Relaxed structures from a DFT study of gaseous ReO2F; name: fluorodioxorhenium

They can include metastable forms and fragments. An ion may have rearranged or come apart. Learned potentials proposed many of the starting structures.

The neutral form of ReO2F (1 F, 2 O and 1 Re atoms, singlet), relaxed in ωB97X-D3(BJ):
4
pbc="F F F"
Re -0.002 0.005 0.005
O -1.041 -0.737 -1.076
O 1.56 -0.58 -0.121
F -0.517 1.312 1.191

The cation of ReO2F (1 F, 2 O and 1 Re atoms, charge +1, doublet), relaxed in ωB97X-D3(BJ):
4
pbc="F F F"
Re 0.061 0.203 -0.202
O -1.059 -0.76 -0.936
O 1.47 -0.643 -0.063
F -0.472 1.2 1.201

The anion of ReO2F (1 F, 2 O and 1 Re atoms, charge -1, doublet), relaxed in ωB97X-D3(BJ):
4
pbc="F F F"
Re 0.022 -0.055 -0.049
O -1.147 -0.714 -1.116
O 1.662 -0.556 -0.005
F -0.537 1.326 1.171
